Relaxed structures from a DFT study of W at the Σ7 (0001) twist grain boundary in hcp Ru

They can include metastable forms and reference structures, such as a clean host or a free molecule. Learned potentials proposed many of the starting structures, and made any amorphous part.

A periodic cell (Ru251W), relaxed in r2SCAN with the first 42 atoms held:
252
Lattice="12.3917 0 0 -6.1959 10.7316 0 0 0 25.8435" pbc="T T T"
Ru 8.261 0 1.094
Ru 2.065 3.577 1.094
Ru -4.131 7.154 1.094
Ru 5.596 0.525 1.155
Ru 2.943 1.006 1.155
Ru 0.365 1.547 1.186
Ru 10.049 2.046 1.155
Ru 7.354 2.487 1.186
Ru 4.674 3.119 1.186
Ru -0.6 4.102 1.155
Ru 9.139 4.584 1.155
Ru 6.561 5.124 1.186
Ru 3.853 5.623 1.155
Ru 1.158 6.065 1.186
Ru -1.523 6.697 1.186
Ru 5.596 7.679 1.155
Ru 2.943 8.161 1.155
Ru 0.365 8.702 1.186
Ru -2.343 9.2 1.155
Ru -5.039 9.642 1.186
Ru 4.674 10.274 1.186
Ru 4.131 0 24.749
Ru 6.796 0.525 24.688
Ru 9.449 1.006 24.688
Ru -0.365 1.547 24.658
Ru 2.343 2.046 24.688
Ru 5.038 2.487 24.658
Ru 7.718 3.119 24.658
Ru -2.065 3.577 24.749
Ru 0.6 4.102 24.688
Ru 3.253 4.584 24.688
Ru 5.831 5.124 24.658
Ru 8.539 5.623 24.688
Ru -1.158 6.065 24.658
Ru 1.522 6.697 24.658
Ru 4.131 7.154 24.749
Ru 6.796 7.679 24.688
Ru -2.943 8.161 24.688
Ru -0.365 8.702 24.658
Ru 2.343 9.2 24.688
Ru 5.038 9.642 24.658
Ru -4.674 10.274 24.658
Ru 4.129 0.001 3.298
Ru 1.483 0.494 3.253
Ru 11.219 1.04 3.254
Ru 8.563 1.527 3.255
Ru 5.878 2.046 3.257
Ru 3.235 2.552 3.257
Ru 0.588 3.077 3.254
Ru 10.325 3.578 3.298
Ru 7.679 4.072 3.254
Ru 5.023 4.616 3.257
Ru 2.367 5.104 3.256
Ru -0.317 5.621 3.255
Ru -2.961 6.129 3.256
Ru 6.785 6.655 3.254
Ru 4.128 7.156 3.297
Ru 1.484 7.65 3.254
Ru -1.173 8.194 3.255
Ru -3.83 8.681 3.256
Ru 5.879 9.198 3.254
Ru 3.234 9.707 3.255
Ru 0.59 10.23 3.254
Ru 8.258 0 5.362
Ru 5.6 0.506 5.373
Ru 2.952 1.019 5.374
Ru 0.299 1.534 5.39
Ru 10.029 2.046 5.38
Ru 7.373 2.555 5.386
Ru 4.714 3.072 5.405
Ru 2.062 3.582 5.359
Ru -0.595 4.087 5.38
Ru 9.146 4.6 5.38
Ru 6.5 5.11 5.386
Ru 3.826 5.624 5.373
Ru 1.174 6.127 5.391
Ru -1.482 6.649 5.392
Ru -4.133 7.156 5.364
Ru 5.603 7.663 5.378
Ru 2.95 8.18 5.379
Ru 0.3 8.687 5.391
Ru -2.365 9.2 5.379
Ru -5.023 9.702 5.391
Ru 4.714 10.227 5.391
Ru 1.471 0.506 7.529
Ru 11.212 1.028 7.529
Ru 8.552 1.532 7.543
Ru 5.895 2.038 7.524
Ru 3.229 2.551 7.535
Ru 0.583 3.07 7.54
Ru 7.668 4.083 7.53
Ru 5.012 4.614 7.528
Ru 2.357 5.108 7.541
Ru -0.308 5.622 7.53
Ru -2.958 6.132 7.541
Ru 6.783 6.647 7.542
Ru 1.475 7.659 7.529
Ru -1.182 8.182 7.529
Ru -3.839 8.689 7.541
Ru 5.886 9.196 7.528
Ru 3.235 9.714 7.54
Ru 0.584 10.222 7.542
Ru 4.126 0.001 7.556
Ru 10.319 3.577 7.558
Ru 4.126 7.157 7.558
Ru 2.05 3.587 9.626
Ru -4.131 7.161 9.622
Ru 2.059 10.729 9.623
Ru 5.597 0.491 9.67
Ru 2.952 1.01 9.663
Ru 0.305 1.536 9.667
Ru 10.023 2.048 9.665
Ru 7.369 2.544 9.671
W 4.712 3.088 9.693
Ru -0.603 4.083 9.666
Ru 9.151 4.603 9.667
Ru 6.519 5.115 9.673
Ru 3.809 5.636 9.669
Ru 1.165 6.117 9.666
Ru -1.491 6.66 9.667
Ru 5.601 7.658 9.666
Ru 2.955 8.189 9.666
Ru 0.31 8.682 9.667
Ru -2.375 9.204 9.664
Ru -5.037 9.69 9.666
Ru 4.704 10.239 9.667
Ru 1.509 0.455 11.736
Ru 11.228 1.091 11.739
Ru 7.71 4.034 11.741
Ru -0.374 5.611 11.74
Ru 1.519 7.613 11.736
Ru -1.165 8.241 11.736
Ru 5.82 9.185 11.74
Ru 4.119 0.006 11.83
Ru 8.534 1.529 11.767
Ru 5.818 2.019 11.764
Ru 3.225 2.552 11.774
Ru 0.589 3.057 11.766
Ru 10.319 3.578 11.83
Ru 5.039 4.7 11.759
Ru 2.333 5.106 11.771
Ru -2.947 6.149 11.768
Ru 6.796 6.638 11.767
Ru 4.127 7.163 11.829
Ru -3.861 8.691 11.769
Ru 3.246 9.733 11.77
Ru 0.599 10.197 11.768
Ru 8.263 0.003 14.019
Ru 2.065 3.578 14.03
Ru -4.123 7.155 14.018
Ru 10.877 0.456 14.11
Ru 1.166 1.089 14.111
Ru 3.869 1.525 14.089
Ru 6.583 2.033 14.126
Ru 9.144 2.57 14.081
Ru -0.596 3.049 14.081
Ru 4.672 4.016 14.107
Ru 7.358 4.664 14.111
Ru -2.337 5.108 14.077
Ru 0.374 5.605 14.109
Ru 2.951 6.143 14.079
Ru 5.601 6.632 14.082
Ru -1.513 7.612 14.111
Ru 1.164 8.241 14.11
Ru 3.859 8.684 14.079
Ru 6.569 9.183 14.107
Ru -3.246 9.721 14.08
Ru -0.594 10.205 14.083
Ru 6.793 0.497 16.184
Ru 9.439 1.024 16.18
Ru -0.308 1.532 16.179
Ru 2.377 2.05 16.181
Ru 5.033 2.537 16.188
Ru 7.688 3.084 16.182
Ru -2.058 3.577 16.222
Ru 0.596 4.078 16.182
Ru 3.245 4.601 16.179
Ru 5.886 5.109 16.177
Ru 8.571 5.627 16.181
Ru -1.164 6.114 16.178
Ru 1.492 6.658 16.179
Ru 4.136 7.153 16.221
Ru 6.794 7.654 16.18
Ru -2.953 8.178 16.18
Ru -0.307 8.687 16.18
Ru 2.375 9.203 16.18
Ru 5.032 9.692 16.178
Ru -4.703 10.236 16.178
Ru -2.059 10.73 16.225
Ru 10.918 0.504 18.316
Ru 1.182 1.026 18.316
Ru 3.838 1.529 18.307
Ru 6.503 2.042 18.319
Ru 9.155 2.553 18.305
Ru -0.587 3.067 18.305
Ru 2.07 3.576 18.288
Ru 4.721 4.082 18.317
Ru 7.377 4.605 18.317
Ru -2.358 5.107 18.305
Ru 0.306 5.62 18.316
Ru 2.958 6.13 18.304
Ru 5.609 6.644 18.305
Ru -4.126 7.153 18.288
Ru -1.474 7.658 18.316
Ru 1.182 8.18 18.316
Ru 3.839 8.684 18.304
Ru 6.502 9.197 18.315
Ru -3.239 9.707 18.305
Ru -0.587 10.22 18.307
Ru 2.071 10.73 18.289
Ru 6.791 0.508 20.464
Ru 9.442 1.022 20.465
Ru -0.298 1.532 20.453
Ru 2.365 2.045 20.464
Ru 5.022 2.549 20.455
Ru 7.679 3.071 20.452
Ru -2.062 3.576 20.481
Ru 0.594 4.086 20.464
Ru 3.246 4.599 20.465
Ru 5.897 5.11 20.453
Ru 8.561 5.623 20.464
Ru -1.174 6.126 20.453
Ru 1.482 6.648 20.453
Ru 4.134 7.153 20.481
Ru 6.79 7.663 20.463
Ru -2.95 8.176 20.464
Ru -0.298 8.687 20.453
Ru 2.365 9.199 20.464
Ru 5.022 9.703 20.453
Ru -4.714 10.225 20.454
Ru -2.062 10.73 20.482
Ru 8.262 -0.001 22.547
Ru 2.066 3.576 22.547
Ru -4.13 7.154 22.547
Ru 10.907 0.494 22.59
Ru 1.172 1.038 22.59
Ru 3.828 1.526 22.589
Ru 6.512 2.043 22.59
Ru 9.156 2.55 22.588
Ru -0.591 3.075 22.588
Ru 4.711 4.071 22.59
Ru 7.368 4.615 22.59
Ru -2.368 5.103 22.589
Ru 0.315 5.62 22.59
Ru 2.96 6.128 22.588
Ru 5.606 6.652 22.588
Ru -1.485 7.648 22.59
Ru 1.172 8.193 22.59
Ru 3.828 8.68 22.588
Ru 6.511 9.197 22.59
Ru -3.236 9.705 22.589
Ru -0.59 10.23 22.588

A periodic cell (Ru251W), relaxed in r2SCAN with the first 42 atoms held:
252
Lattice="12.3917 0 0 -6.1959 10.7316 0 0 0 25.8435" pbc="T T T"
Ru 8.261 0 1.094
Ru 2.065 3.577 1.094
Ru -4.131 7.154 1.094
Ru 5.596 0.525 1.155
Ru 2.943 1.006 1.155
Ru 0.365 1.547 1.186
Ru 10.049 2.046 1.155
Ru 7.354 2.487 1.186
Ru 4.674 3.119 1.186
Ru -0.6 4.102 1.155
Ru 9.139 4.584 1.155
Ru 6.561 5.124 1.186
Ru 3.853 5.623 1.155
Ru 1.158 6.065 1.186
Ru -1.523 6.697 1.186
Ru 5.596 7.679 1.155
Ru 2.943 8.161 1.155
Ru 0.365 8.702 1.186
Ru -2.343 9.2 1.155
Ru -5.039 9.642 1.186
Ru 4.674 10.274 1.186
Ru 4.131 0 24.749
Ru 6.796 0.525 24.688
Ru 9.449 1.006 24.688
Ru -0.365 1.547 24.658
Ru 2.343 2.046 24.688
Ru 5.038 2.487 24.658
Ru 7.718 3.119 24.658
Ru -2.065 3.577 24.749
Ru 0.6 4.102 24.688
Ru 3.253 4.584 24.688
Ru 5.831 5.124 24.658
Ru 8.539 5.623 24.688
Ru -1.158 6.065 24.658
Ru 1.522 6.697 24.658
Ru 4.131 7.154 24.749
Ru 6.796 7.679 24.688
Ru -2.943 8.161 24.688
Ru -0.365 8.702 24.658
Ru 2.343 9.2 24.688
Ru 5.038 9.642 24.658
Ru -4.674 10.274 24.658
Ru 1.486 0.495 3.254
Ru 11.219 1.04 3.253
Ru 8.563 1.528 3.256
Ru 5.881 2.043 3.253
Ru 3.234 2.553 3.258
Ru 0.593 3.076 3.258
Ru 10.324 3.578 3.296
Ru 7.681 4.072 3.254
Ru 5.024 4.617 3.254
Ru 2.366 5.103 3.258
Ru -0.316 5.621 3.254
Ru -2.961 6.129 3.256
Ru 6.787 6.654 3.256
Ru 4.131 7.157 3.296
Ru 1.485 7.651 3.253
Ru -1.172 8.195 3.254
Ru -3.829 8.681 3.257
Ru 5.88 9.198 3.254
Ru 3.236 9.706 3.255
Ru 0.591 10.231 3.256
Ru -2.065 10.73 3.296
Ru 8.261 0 5.363
Ru 5.604 0.509 5.378
Ru 2.949 1.018 5.372
Ru 0.305 1.526 5.383
Ru 10.03 2.047 5.378
Ru 7.375 2.549 5.391
Ru 4.721 3.078 5.383
Ru 2.065 3.577 5.381
Ru -0.593 4.091 5.372
Ru 9.147 4.6 5.38
Ru 6.497 5.111 5.391
Ru 3.839 5.622 5.371
Ru 1.169 6.127 5.383
Ru -1.479 6.649 5.391
Ru -4.131 7.154 5.365
Ru 5.606 7.665 5.38
Ru 2.953 8.177 5.378
Ru 0.301 8.69 5.391
Ru -2.362 9.199 5.38
Ru -5.018 9.704 5.391
Ru 4.715 10.225 5.391
Ru 1.479 0.507 7.532
Ru 11.212 1.028 7.528
Ru 8.561 1.531 7.539
Ru 5.893 2.043 7.528
Ru 3.251 2.546 7.536
Ru 0.577 3.064 7.536
Ru 7.671 4.082 7.53
Ru 5.014 4.606 7.532
Ru 2.362 5.121 7.536
Ru -0.303 5.619 7.531
Ru -2.956 6.132 7.542
Ru 6.785 6.647 7.542
Ru 1.478 7.661 7.528
Ru -1.177 8.181 7.53
Ru -3.835 8.685 7.542
Ru 5.893 9.201 7.529
Ru 3.238 9.705 7.539
Ru 0.587 10.228 7.539
Ru 10.323 3.579 7.557
Ru 4.131 7.155 7.557
Ru -2.068 10.729 7.557
Ru 8.26 0 9.622
W 2.064 3.577 9.639
Ru 8.26 7.154 9.624
Ru 5.605 0.499 9.665
Ru 2.955 1.014 9.671
Ru 0.312 1.516 9.669
Ru 10.02 2.05 9.665
Ru 7.371 2.534 9.665
Ru 4.725 3.091 9.669
Ru -0.6 4.087 9.671
Ru 9.148 4.604 9.667
Ru 6.51 5.111 9.668
Ru 3.838 5.63 9.671
Ru 1.155 6.125 9.668
Ru -1.488 6.66 9.668
Ru 5.607 7.66 9.667
Ru 2.96 8.182 9.665
Ru 0.313 8.694 9.666
Ru -2.367 9.199 9.666
Ru -5.026 9.691 9.668
Ru 4.703 10.233 9.666
Ru 1.524 0.455 11.745
Ru 11.225 1.084 11.734
Ru 5.837 2.028 11.735
Ru 7.714 4.031 11.738
Ru 5.036 4.67 11.745
Ru -0.37 5.606 11.745
Ru 1.519 7.621 11.734
Ru -1.156 8.244 11.738
Ru 5.826 9.189 11.739
Ru 8.54 1.532 11.77
Ru 3.259 2.575 11.782
Ru 0.598 3.043 11.782
Ru 10.32 3.577 11.829
Ru 2.333 5.114 11.782
Ru -2.946 6.148 11.769
Ru 6.795 6.631 11.77
Ru 4.132 7.159 11.829
Ru -3.855 8.684 11.77
Ru 3.25 9.722 11.769
Ru 0.596 10.209 11.769
Ru -2.064 10.727 11.829
Ru 8.262 0 14.02
Ru 2.066 3.577 14.002
Ru -4.13 7.154 14.017
Ru 10.872 0.461 14.111
Ru 1.156 1.094 14.111
Ru 3.857 1.521 14.093
Ru 6.559 2.028 14.111
Ru 9.139 2.57 14.081
Ru -0.609 3.053 14.094
Ru 4.672 4.03 14.112
Ru 7.352 4.666 14.109
Ru -2.343 5.109 14.08
Ru 0.372 5.605 14.111
Ru 2.951 6.154 14.094
Ru 5.598 6.628 14.081
Ru -1.52 7.61 14.109
Ru 1.161 8.24 14.111
Ru 3.855 8.686 14.08
Ru 6.564 9.184 14.108
Ru -3.251 9.722 14.081
Ru -0.599 10.204 14.081
Ru 6.789 0.5 16.181
Ru 9.433 1.025 16.181
Ru -0.313 1.534 16.182
Ru 2.369 2.052 16.184
Ru 5.026 2.538 16.182
Ru 7.682 3.082 16.178
Ru -2.065 3.578 16.221
Ru 0.595 4.078 16.184
Ru 3.237 4.601 16.184
Ru 5.883 5.11 16.181
Ru 8.565 5.627 16.18
Ru -1.169 6.116 16.18
Ru 1.487 6.659 16.182
Ru 4.133 7.155 16.22
Ru 6.789 7.656 16.18
Ru -2.957 8.179 16.18
Ru -0.313 8.687 16.179
Ru 2.37 9.205 16.181
Ru 5.027 9.693 16.178
Ru -4.71 10.237 16.18
Ru -2.064 10.73 16.22
Ru 8.262 -0.001 18.289
Ru 10.913 0.505 18.315
Ru 1.178 1.026 18.316
Ru 3.834 1.529 18.307
Ru 6.498 2.043 18.315
Ru 9.149 2.554 18.305
Ru -0.592 3.068 18.307
Ru 2.066 3.577 18.289
Ru 4.718 4.083 18.316
Ru 7.374 4.604 18.316
Ru -2.362 5.108 18.305
Ru 0.301 5.62 18.316
Ru 2.954 6.131 18.306
Ru 5.606 6.645 18.305
Ru -4.13 7.154 18.288
Ru -1.478 7.659 18.316
Ru 1.178 8.182 18.315
Ru 3.835 8.685 18.305
Ru 6.498 9.198 18.316
Ru -3.243 9.708 18.304
Ru -0.591 10.221 18.305
Ru 4.131 -0.001 20.481
Ru 6.788 0.509 20.464
Ru 9.439 1.023 20.465
Ru -0.301 1.533 20.453
Ru 2.362 2.046 20.464
Ru 5.02 2.549 20.453
Ru 7.675 3.071 20.453
Ru -2.065 3.577 20.481
Ru 0.592 4.086 20.464
Ru 3.244 4.6 20.465
Ru 5.895 5.11 20.454
Ru 8.558 5.623 20.464
Ru -1.176 6.127 20.455
Ru 1.48 6.649 20.453
Ru 4.131 7.154 20.481
Ru 6.788 7.663 20.464
Ru -2.952 8.177 20.465
Ru -0.301 8.687 20.453
Ru 2.362 9.2 20.465
Ru 5.02 9.704 20.453
Ru -4.716 10.226 20.454
Ru 8.261 -0.001 22.547
Ru 2.065 3.576 22.546
Ru -4.131 7.154 22.547
Ru 10.906 0.494 22.589
Ru 1.17 1.039 22.59
Ru 3.827 1.526 22.589
Ru 6.51 2.043 22.589
Ru 9.155 2.551 22.588
Ru -0.592 3.075 22.589
Ru 4.71 4.071 22.59
Ru 7.366 4.615 22.59
Ru -2.369 5.103 22.589
Ru 0.314 5.62 22.59
Ru 2.959 6.128 22.59
Ru 5.604 6.653 22.589
Ru -1.486 7.649 22.59
Ru 1.17 8.193 22.59
Ru 3.827 8.681 22.588
Ru 6.51 9.197 22.59
Ru -3.237 9.705 22.589
Ru -0.592 10.23 22.588

A periodic cell (Ru251W), relaxed in r2SCAN with the first 42 atoms held:
252
Lattice="12.3917 0 0 -6.1959 10.7316 0 0 0 25.8435" pbc="T T T"
Ru 8.261 0 1.094
Ru 2.065 3.577 1.094
Ru -4.131 7.154 1.094
Ru 5.596 0.525 1.155
Ru 2.943 1.006 1.155
Ru 0.365 1.547 1.186
Ru 10.049 2.046 1.155
Ru 7.354 2.487 1.186
Ru 4.674 3.119 1.186
Ru -0.6 4.102 1.155
Ru 9.139 4.584 1.155
Ru 6.561 5.124 1.186
Ru 3.853 5.623 1.155
Ru 1.158 6.065 1.186
Ru -1.523 6.697 1.186
Ru 5.596 7.679 1.155
Ru 2.943 8.161 1.155
Ru 0.365 8.702 1.186
Ru -2.343 9.2 1.155
Ru -5.039 9.642 1.186
Ru 4.674 10.274 1.186
Ru 4.131 0 24.749
Ru 6.796 0.525 24.688
Ru 9.449 1.006 24.688
Ru -0.365 1.547 24.658
Ru 2.343 2.046 24.688
Ru 5.038 2.487 24.658
Ru 7.718 3.119 24.658
Ru -2.065 3.577 24.749
Ru 0.6 4.102 24.688
Ru 3.253 4.584 24.688
Ru 5.831 5.124 24.658
Ru 8.539 5.623 24.688
Ru -1.158 6.065 24.658
Ru 1.522 6.697 24.658
Ru 4.131 7.154 24.749
Ru 6.796 7.679 24.688
Ru -2.943 8.161 24.688
Ru -0.365 8.702 24.658
Ru 2.343 9.2 24.688
Ru 5.038 9.642 24.658
Ru -4.674 10.274 24.658
Ru 4.13 0.001 3.298
Ru 1.485 0.495 3.254
Ru 11.221 1.04 3.255
Ru 8.563 1.528 3.256
Ru 5.881 2.044 3.254
Ru 3.236 2.552 3.256
Ru 0.59 3.076 3.256
Ru -2.066 3.578 3.303
Ru 7.681 4.071 3.255
Ru 5.024 4.617 3.254
Ru 2.367 5.104 3.255
Ru -0.316 5.622 3.255
Ru -2.96 6.129 3.256
Ru 6.787 6.653 3.255
Ru 4.13 7.155 3.298
Ru 1.485 7.649 3.254
Ru -1.172 8.194 3.254
Ru -3.829 8.682 3.256
Ru 5.88 9.198 3.254
Ru 3.235 9.706 3.255
Ru 0.59 10.231 3.256
Ru 8.26 -0.001 5.363
Ru 5.604 0.509 5.38
Ru 2.953 1.022 5.38
Ru 0.301 1.534 5.393
Ru 10.03 2.046 5.38
Ru 7.373 2.549 5.393
Ru 4.716 3.072 5.391
Ru 2.066 3.577 5.363
Ru -0.591 4.087 5.381
Ru 9.148 4.599 5.38
Ru 6.496 5.111 5.39
Ru 3.833 5.623 5.378
Ru 1.177 6.128 5.389
Ru -1.48 6.649 5.392
Ru -4.132 7.156 5.363
Ru 5.605 7.663 5.378
Ru 2.952 8.178 5.378
Ru 0.302 8.688 5.391
Ru -2.362 9.201 5.38
Ru -5.019 9.704 5.391
Ru 4.717 10.225 5.389
Ru 1.476 0.507 7.532
Ru 11.219 1.027 7.522
Ru 8.552 1.533 7.533
Ru 5.893 2.045 7.531
Ru 3.243 2.554 7.541
Ru 0.589 3.065 7.533
Ru 7.669 4.078 7.523
Ru 5.015 4.606 7.528
Ru 2.359 5.109 7.538
Ru -0.306 5.628 7.522
Ru -2.951 6.135 7.533
Ru 6.785 6.645 7.538
Ru 1.478 7.661 7.528
Ru -1.179 8.182 7.531
Ru -3.836 8.688 7.541
Ru 5.892 9.198 7.528
Ru 3.242 9.71 7.538
Ru 0.588 10.222 7.541
Ru 4.129 0.001 7.559
Ru 10.324 3.578 7.565
Ru 4.129 7.155 7.554
Ru 8.26 0.001 9.618
Ru 2.063 3.578 9.618
Ru 8.26 7.154 9.618
Ru 5.602 0.502 9.666
Ru 2.959 1.025 9.666
Ru 0.312 1.534 9.674
Ru 10.023 2.045 9.663
Ru 7.366 2.539 9.673
Ru 4.709 3.085 9.665
Ru -0.588 4.082 9.664
Ru 9.149 4.605 9.664
Ru 6.507 5.111 9.666
Ru 3.822 5.628 9.66
Ru 1.17 6.117 9.665
Ru -1.487 6.659 9.674
Ru 5.604 7.653 9.661
Ru 2.961 8.183 9.66
Ru 0.315 8.687 9.665
Ru -2.369 9.206 9.665
Ru -5.029 9.691 9.665
Ru 4.71 10.236 9.666
Ru 1.523 0.45 11.737
Ru 5.82 2.032 11.738
Ru 5.023 4.67 11.733
Ru 1.529 7.622 11.733
Ru -1.155 8.251 11.737
Ru 5.832 9.173 11.734
Ru 4.129 0.001 11.832
Ru 11.249 1.087 11.751
Ru 8.525 1.525 11.768
Ru 3.257 2.57 11.764
Ru 0.609 3.047 11.768
W 10.325 3.578 11.848
Ru 7.704 4.022 11.751
Ru 2.344 5.11 11.765
Ru -0.373 5.626 11.752
Ru -2.946 6.161 11.768
Ru 6.791 6.633 11.764
Ru 4.128 7.155 11.824
Ru -3.857 8.692 11.764
Ru 3.25 9.721 11.764
Ru 0.594 10.202 11.764
Ru 8.263 0 14.014
Ru 2.066 3.577 14.014
Ru -4.129 7.154 14.014
Ru 10.87 0.45 14.118
Ru 1.156 1.093 14.106
Ru 3.851 1.532 14.079
Ru 6.568 2.029 14.105
Ru 9.133 2.561 14.089
Ru -0.588 3.048 14.089
Ru 4.681 4.036 14.11
Ru 7.35 4.671 14.118
Ru -2.344 5.119 14.089
Ru 0.374 5.607 14.118
Ru 2.944 6.145 14.076
Ru 5.599 6.628 14.077
Ru -1.522 7.607 14.106
Ru 1.159 8.237 14.11
Ru 3.854 8.687 14.076
Ru 6.559 9.186 14.11
Ru -3.25 9.72 14.079
Ru -0.596 10.208 14.079
Ru 4.133 0 16.219
Ru 6.79 0.502 16.18
Ru 9.436 1.021 16.188
Ru -0.312 1.528 16.186
Ru 2.369 2.05 16.18
Ru 5.027 2.537 16.178
Ru 7.679 3.085 16.185
Ru -2.063 3.577 16.215
Ru 0.597 4.082 16.189
Ru 3.24 4.601 16.18
Ru 5.882 5.113 16.179
Ru 8.562 5.628 16.188
Ru -1.164 6.118 16.186
Ru 1.49 6.659 16.179
Ru 4.133 7.154 16.22
Ru 6.789 7.657 16.181
Ru -2.957 8.178 16.18
Ru -0.313 8.688 16.178
Ru 2.369 9.203 16.18
Ru 5.026 9.69 16.179
Ru -4.707 10.237 16.178
Ru 10.913 0.505 18.316
Ru 1.179 1.026 18.317
Ru 3.835 1.53 18.304
Ru 6.497 2.043 18.317
Ru 9.15 2.554 18.304
Ru -0.591 3.067 18.305
Ru 2.068 3.576 18.29
Ru 4.717 4.082 18.315
Ru 7.374 4.604 18.316
Ru -2.36 5.107 18.305
Ru 0.302 5.62 18.316
Ru 2.955 6.131 18.304
Ru 5.605 6.646 18.305
Ru -4.13 7.156 18.29
Ru -1.478 7.66 18.317
Ru 1.178 8.182 18.315
Ru 3.834 8.684 18.305
Ru 6.499 9.197 18.315
Ru -3.242 9.708 18.304
Ru -0.591 10.222 18.304
Ru 2.065 10.729 18.29
Ru 4.131 0 20.481
Ru 6.787 0.509 20.464
Ru 9.44 1.022 20.465
Ru -0.301 1.532 20.454
Ru 2.363 2.045 20.464
Ru 5.019 2.549 20.454
Ru 7.675 3.072 20.454
Ru -2.065 3.577 20.479
Ru 0.592 4.086 20.464
Ru 3.244 4.6 20.465
Ru 5.895 5.11 20.453
Ru 8.558 5.623 20.464
Ru -1.175 6.127 20.454
Ru 1.48 6.649 20.453
Ru 4.131 7.154 20.481
Ru 6.788 7.663 20.464
Ru -2.952 8.177 20.465
Ru -0.301 8.688 20.453
Ru 2.363 9.2 20.465
Ru 5.02 9.703 20.453
Ru -4.716 10.226 20.454
Ru 8.261 0 22.547
Ru 2.065 3.576 22.547
Ru -4.13 7.153 22.547
Ru 10.906 0.494 22.59
Ru 1.171 1.039 22.59
Ru 3.827 1.526 22.589
Ru 6.51 2.043 22.589
Ru 9.155 2.551 22.588
Ru -0.592 3.075 22.588
Ru 4.71 4.071 22.59
Ru 7.366 4.616 22.59
Ru -2.369 5.103 22.588
Ru 0.314 5.62 22.59
Ru 2.959 6.128 22.589
Ru 5.604 6.653 22.589
Ru -1.486 7.648 22.589
Ru 1.17 8.193 22.59
Ru 3.827 8.68 22.589
Ru 6.51 9.197 22.59
Ru -3.237 9.705 22.589
Ru -0.592 10.23 22.589
